Relaxed structures: Pnma TiSi(110) on I-43d Bi4Si3O12(110)

2 cells of TiSi(110) on 1 of Bi4Si3O12(110), with [1-11] along [1-1-1]; the film is strained by +2.6% and −2.7% in the plane and +0.1% along its normal. The learned potential PET-MAD placed the film on the substrate, for up to three pairs of terminations. DFT then relaxed up to 6 Å on each side of the interface, with the rest of the substrate held and the rest of the film rigid, and the same atoms of each slab alone.

The interface (20 Bi, 60 O, 47 Si and 32 Ti atoms), relaxed in r2SCAN+rVV10:
159
Lattice="8.8671 0 0 -2.9557 8.3599 0 0 0 44.8" pbc="T T F"
O -1.236 4.658 6.78
Bi 5.412 4.82 7.496
O 4.098 3.221 7.74
O -0.188 2.297 7.924
Si -0.736 3.811 8.055
Bi 0.673 7.048 8.397
O 4.181 0.701 8.648
O 6.651 3.698 8.82
O 4.493 8.1 8.895
Si 3.809 2.229 8.995
O 0.283 4.697 9.002
Bi 0.358 1.004 9.443
O 2.231 2.367 9.432
O 2.39 6.398 9.424
O 4.858 5.55 9.577
Si 3.929 6.907 9.8
O -0.508 7.369 10.115
O 4.603 2.641 10.381
Bi 1.614 4.24 10.682
Bi 6.086 4.132 10.967
O 0.068 2.558 11.181
O 3.819 7.352 11.363
Si -0.735 6.8 11.634
O 6.554 6.495 11.839
Bi 4.887 0.674 11.9
O 0.095 5.418 11.872
O 6.561 2.07 12.171
O 4.516 4.595 12.424
Si -0.73 2.074 12.561
O -0.198 7.901 12.713
O -0.198 0.612 12.978
O 2.121 4.018 13.228
Bi 4.912 6.947 13.188
O 3.863 2.047 13.258
Si 3.695 3.657 13.456
O -0.571 3.067 13.847
O 2.758 8.207 13.773
Bi 1.957 0.736 14.361
Bi 0.479 4.916 14.361
O 4.236 4.027 14.95
O -2.049 7.246 14.876
Si 2.217 7.837 15.266
Bi 6.39 2.767 15.534
O 2.385 6.227 15.464
O 0.643 8.198 15.495
O -1.676 4.792 15.745
O 1.28 3.721 16.01
Si -2.217 6.27 16.171
O 6.037 0.357 16.333
O 5.076 6.287 16.598
O 1.604 1.249 16.848
Bi 3.434 4.857 16.808
O 8.032 2.234 16.878
Si 0.739 2.612 17.076
O 5.34 3.246 17.393
O -1.352 6.754 17.467
Bi 2.997 0 17.981
Bi 7.431 0 17.981
O 3.081 6.754 18.496
O 0.907 3.246 18.57
Si 5.172 2.612 18.886
O 6.037 1.249 19.115
O 3.599 2.234 19.084
Bi -0.999 4.857 19.154
O 0.643 6.287 19.365
O 1.584 0.366 19.642
Si 2.223 6.291 19.8
O 5.656 3.679 20.005
O 6.583 6.216 20.209
O 2.816 4.832 20.256
Bi 1.953 2.797 20.432
O 5.03 8.297 20.453
Si -2.288 7.795 20.622
O 2.366 7.36 21.015
O -0.043 4.281 21.087
Bi 6.296 0.848 21.487
Bi 4.939 4.864 21.643
O -1.8 7.852 22.16
O 3.756 0.737 22.404
O -0.149 2.159 22.514
Si -0.621 3.728 22.522
O 6.631 3.826 22.527
O 3.807 3.281 22.572
Bi 0.515 6.935 22.797
O 4.111 8.233 23.335
Si 3.737 1.944 23.494
O 2.458 6.113 23.478
O -0.025 4.627 23.785
Bi 0.374 0.585 23.944
Si 3.55 6.976 24.211
O 5.073 1.634 24.393
O 2.403 2.021 24.466
O 4.91 6.253 24.722
Bi 5.917 4.03 25.18
Si -0.724 2.499 25.738
Ti 0.091 4.929 25.738
Si 0.054 7.532 25.657
O 3.026 7.516 25.716
Ti 5.975 1.087 25.98
Ti 1.781 2.327 26.332
Ti 4.634 6.554 26.696
Si 2.486 4.707 26.868
Si 8.498 0.592 27.002
Si 3.686 0.979 27.204
Si 6.682 5.206 27.351
Ti 4.6 3.465 27.735
Ti -1.294 7.594 27.724
Ti 1.791 7.076 27.776
Ti 7.598 2.897 28.214
Si -0.187 5.421 28.509
Si 5.63 1.263 28.551
Si 0.793 1.556 28.836
Si 3.654 5.696 28.86
Ti 1.663 3.928 29.289
Ti 4.611 8.146 29.296
Ti 3.166 1.286 29.729
Ti 6.089 5.505 29.771
Si 4.013 3.73 30.177
Si -1.888 7.928 30.166
Si -0.806 4.055 30.435
Si 2.157 8.161 30.364
Ti 6.065 2.4 30.836
Ti 0.151 6.576 30.829
Ti 0.193 1.865 31.339
Ti 3.148 6.044 31.339
Si 7.062 0.233 31.742
Si 1.15 4.413 31.742
Si 2.207 0.523 32.029
Si 5.163 4.703 32.029
Ti 3.068 2.951 32.434
Ti 6.024 7.13 32.434
Ti 4.576 0.306 32.901
Ti -1.336 4.486 32.901
Si 5.432 2.724 33.309
Si -0.48 6.904 33.309
Si 0.578 3.013 33.586
Si 3.534 7.192 33.586
Ti 7.449 1.4 34.03
Ti 1.538 5.58 34.03
Ti 1.576 0.858 34.508
Ti 4.532 5.038 34.508
Si 2.519 3.385 34.87
Si 5.475 7.565 34.87
Si 6.569 3.699 35.161
Si 0.657 7.879 35.161
Ti 4.465 1.951 35.555
Ti -1.446 6.131 35.555
Ti 0.058 3.544 36.004
Ti 3.014 7.724 36.004
Si 6.859 1.823 36.632
Si 0.948 6.003 36.632
Ti 0.059 0.417 36.989
Si 1.947 2.173 36.951
Ti 3.015 4.597 36.989
Si 4.903 6.353 36.951
Ti 5.883 4.117 37.511
Ti -0.028 8.297 37.511
Si 4.011 2.314 38.088
Si -1.9 6.494 38.088

The strained slab of Pnma TiSi(110) alone (32 Si and 32 Ti atoms), relaxed in r2SCAN+rVV10:
64
Lattice="8.8671 0 0 -2.9557 8.3599 0 0 0 25.6" pbc="T T F"
Si -0.764 2.626 6.571
Si 2.191 6.806 6.571
Ti 6.192 0.82 7.158
Ti 0.281 5 7.158
Si 8.637 0.641 7.712
Ti 1.706 2.463 7.659
Si 2.726 4.821 7.712
Ti 4.662 6.643 7.659
Si 3.7 0.981 8.05
Si 6.655 5.16 8.05
Ti 4.642 3.49 8.65
Ti -1.269 7.67 8.65
Ti 7.58 2.937 9.101
Ti 1.669 7.117 9.101
Si 5.575 1.324 9.508
Si -0.336 5.504 9.508
Si 0.735 1.582 9.79
Si 3.69 5.762 9.79
Ti 1.621 4.032 10.151
Ti 4.577 8.212 10.151
Ti 3.127 1.395 10.65
Ti 6.082 5.575 10.65
Si 3.989 3.814 11.094
Si -1.923 7.994 11.094
Si -0.837 4.105 11.354
Si 2.119 8.285 11.354
Ti 6.038 2.488 11.757
Ti 0.126 6.668 11.757
Ti 0.166 1.953 12.255
Ti 3.121 6.133 12.255
Si 7.035 0.322 12.659
Si 1.123 4.502 12.659
Si 2.18 0.611 12.945
Si 5.136 4.791 12.945
Ti 3.041 3.039 13.351
Ti 5.997 7.219 13.351
Ti 4.549 0.395 13.818
Ti -1.363 4.575 13.818
Si 5.405 2.813 14.225
Si -0.507 6.993 14.225
Si 0.551 3.101 14.503
Si 3.507 7.281 14.503
Ti 7.422 1.489 14.947
Ti 1.511 5.668 14.947
Ti 1.549 0.947 15.424
Ti 4.505 5.127 15.424
Si 2.492 3.474 15.786
Si 5.448 7.654 15.786
Si 6.542 3.788 16.077
Si 0.63 7.968 16.077
Ti 4.438 2.04 16.471
Ti -1.473 6.22 16.471
Ti 0.031 3.633 16.92
Ti 2.987 7.813 16.92
Si 6.832 1.912 17.548
Si 0.921 6.092 17.548
Ti 0.032 0.506 17.905
Si 1.92 2.262 17.867
Ti 2.988 4.686 17.905
Si 4.876 6.442 17.867
Ti 2.901 0.026 18.428
Ti 5.856 4.206 18.428
Si 3.984 2.403 19.005
Si -1.927 6.583 19.005

The interface (20 Bi, 60 O, 47 Si and 32 Ti atoms), relaxed in r2SCAN+rVV10:
159
Lattice="8.8671 0 0 -2.9557 8.3599 0 0 0 44.8" pbc="T T F"
O -1.236 4.658 6.658
Bi 5.412 4.82 7.373
O 4.098 3.221 7.617
O -0.188 2.297 7.801
Si -0.736 3.811 7.932
Bi 0.673 7.048 8.274
O 4.181 0.701 8.525
O 6.651 3.698 8.697
O 4.493 8.1 8.773
Si 3.809 2.229 8.873
O 0.283 4.697 8.879
Bi 0.358 1.004 9.321
O 2.231 2.367 9.309
O 2.39 6.398 9.301
O 4.858 5.55 9.454
Si 3.929 6.907 9.677
O -0.508 7.369 9.992
O 4.603 2.641 10.259
Bi 1.614 4.24 10.56
Bi 6.086 4.132 10.845
O 0.068 2.558 11.058
O 3.819 7.352 11.241
Si -0.735 6.8 11.512
O 0.095 5.418 11.75
O 6.554 6.495 11.717
Bi 4.887 0.674 11.777
O 6.561 2.07 12.049
O 4.516 4.595 12.302
Si -0.73 2.074 12.439
O -0.198 7.901 12.591
O -0.198 0.612 12.855
O 3.863 2.047 13.136
O 2.121 4.018 13.105
Bi 4.912 6.947 13.066
Si 3.695 3.657 13.334
O -0.571 3.067 13.724
O 2.758 8.207 13.651
Bi 1.957 0.736 14.239
Bi 0.479 4.916 14.239
O 4.236 4.027 14.827
O -2.049 7.246 14.754
Si 2.217 7.837 15.144
O 2.385 6.227 15.342
Bi 6.39 2.767 15.412
O 0.643 8.198 15.372
O -1.676 4.792 15.622
O 1.28 3.721 15.887
Si -2.217 6.27 16.049
O 6.037 0.357 16.211
O 5.076 6.287 16.476
O 1.604 1.249 16.725
Bi 3.434 4.857 16.686
O 8.032 2.234 16.756
Si 0.739 2.612 16.954
O 5.34 3.246 17.271
O -1.352 6.754 17.344
Bi 2.997 0 17.859
Bi 7.431 0 17.859
O 0.907 3.246 18.447
O 3.081 6.754 18.374
Si 5.172 2.612 18.764
O 6.037 1.249 18.992
O 3.599 2.234 18.962
Bi -0.999 4.857 19.032
O 0.643 6.287 19.242
O 1.602 0.337 19.485
Si 2.216 6.267 19.686
O 5.66 3.696 19.875
O 2.775 4.815 20.164
Bi 1.94 2.792 20.293
O 5.117 8.18 20.34
O -2.058 6.177 20.384
Si -2.172 7.796 20.574
O -0.106 4.007 20.753
O 2.307 7.276 21.004
Bi 6.437 0.788 21.445
Bi 5.053 4.772 21.659
O -1.535 8.133 22.039
Si -0.569 3.708 22.292
O -0.147 2.119 22.398
O 3.874 3.117 22.47
O 6.687 3.739 22.468
Bi 0.847 6.808 22.9
O 4.431 7.91 22.985
O 4.686 0.687 23.139
O 0.253 4.726 23.225
Si 3.915 2.01 23.642
Bi 0.505 0.632 23.797
O 2.551 6.261 23.981
O 2.41 1.665 24.224
Si 4.004 6.887 24.155
O 5.17 5.773 24.369
O 4.463 2.423 25.169
Bi 7.402 2.923 25.356
O 4.257 7.721 25.62
Ti 2.655 1.808 26.255
Ti 5.432 5.933 26.309
Si 4.693 3.408 26.609
Si -1.214 7.599 26.606
Si 0.641 3.163 26.933
Si 3.273 7.25 26.989
Ti 8.496 0.697 27.364
Ti 2.691 4.852 27.46
Ti 7.022 3.377 28.023
Ti 1.037 7.557 27.994
Si 6.051 0.954 28.129
Si 0.226 5.145 28.159
Si 2.067 0.675 28.503
Si 5.078 4.822 28.596
Ti -1.798 6.473 28.936
Ti 4.1 2.297 28.95
Ti 1.131 2.835 29.472
Ti 4.099 7.005 29.46
Si 0.155 0.282 29.849
Si 3.135 4.449 29.902
Si 5.048 0.015 30.134
Si -0.857 4.206 30.164
Ti 7.103 1.762 30.522
Ti 1.2 5.943 30.529
Ti 2.652 0.221 30.999
Ti 5.613 4.39 31.044
Si 4.726 1.971 31.429
Si -1.181 6.165 31.43
Si 0.701 1.679 31.726
Si 3.664 5.863 31.741
Ti 2.693 3.308 32.132
Ti 5.648 7.488 32.132
Ti -0.299 3.855 32.623
Ti 2.657 8.035 32.623
Si 7.614 1.297 33.028
Si 1.702 5.477 33.028
Si 3.588 1.001 33.296
Si 6.543 5.181 33.296
Ti 5.673 2.768 33.672
Ti -0.238 6.948 33.672
Ti 1.233 1.215 34.223
Ti 4.189 5.395 34.223
Si 3.291 2.95 34.605
Si 6.247 7.13 34.605
Si -0.675 2.698 34.843
Si 2.281 6.878 34.843
Ti 7.218 0.118 35.296
Ti 1.307 4.298 35.296
Ti 4.236 0.666 35.743
Ti -1.675 4.846 35.743
Si 6.232 2.327 36.105
Si 0.32 6.506 36.105
Si 2.281 1.974 36.682
Si 5.237 6.154 36.682
Ti 4.285 3.752 36.783
Ti -1.627 7.932 36.783
Ti -0.202 2.215 37.251
Ti 2.754 6.395 37.251
Si 1.916 3.969 37.883
Si 4.872 8.149 37.883
Si 6.61 3.573 38.104
Si 0.698 7.753 38.104
Ti 5.713 1.077 38.152
Ti -0.198 5.257 38.152

The strained slab of Pnma TiSi(110) alone (32 Si and 32 Ti atoms), relaxed in r2SCAN+rVV10:
64
Lattice="8.8671 0 0 -2.9557 8.3599 0 0 0 25.6" pbc="T T F"
Ti 2.67 1.813 7.002
Ti 5.626 5.993 7.002
Si 4.756 3.479 7.054
Si -1.155 7.659 7.054
Si 0.551 3.073 7.268
Si 3.507 7.253 7.268
Ti 8.595 0.656 7.889
Ti 2.683 4.836 7.889
Ti 7.053 3.296 8.37
Ti 1.142 7.476 8.37
Si 6.113 0.891 8.472
Si 0.202 5.071 8.472
Si 2.148 0.542 9.05
Si 5.104 4.722 9.05
Ti 4.139 2.204 9.385
Ti -1.772 6.384 9.385
Ti 1.178 2.748 9.869
Ti 4.134 6.928 9.869
Si 0.197 0.191 10.323
Si 3.153 4.371 10.323
Si -0.818 4.115 10.55
Si 2.138 8.295 10.55
Ti 7.143 1.684 10.941
Ti 1.231 5.864 10.941
Ti 2.701 0.112 11.481
Ti 5.656 4.291 11.481
Si 4.777 1.88 11.854
Si -1.135 6.06 11.854
Si 0.753 1.6 12.155
Si 3.709 5.78 12.155
Ti 2.748 3.216 12.558
Ti 5.704 7.396 12.558
Ti -0.243 3.762 13.048
Ti 2.713 7.942 13.048
Si 7.669 1.205 13.454
Si 1.758 5.385 13.454
Si 3.643 0.909 13.722
Si 6.599 5.088 13.722
Ti 5.729 2.675 14.098
Ti -0.183 6.855 14.098
Ti 1.288 1.122 14.648
Ti 4.244 5.302 14.648
Si 3.347 2.857 15.031
Si 6.302 7.037 15.031
Si -0.619 2.605 15.269
Si 2.336 6.785 15.269
Ti 7.274 0.026 15.722
Ti 1.362 4.206 15.722
Ti 4.292 0.573 16.169
Ti -1.62 4.753 16.169
Si 6.287 2.234 16.531
Si 0.376 6.414 16.531
Si 2.337 1.882 17.108
Si 5.292 6.062 17.108
Ti 4.34 3.659 17.209
Ti -1.571 7.84 17.209
Ti -0.146 2.123 17.677
Ti 2.809 6.303 17.677
Si 1.972 3.876 18.309
Si 4.927 8.056 18.309
Si 6.665 3.48 18.53
Si 0.754 7.66 18.53
Ti 5.769 0.984 18.578
Ti -0.143 5.164 18.578
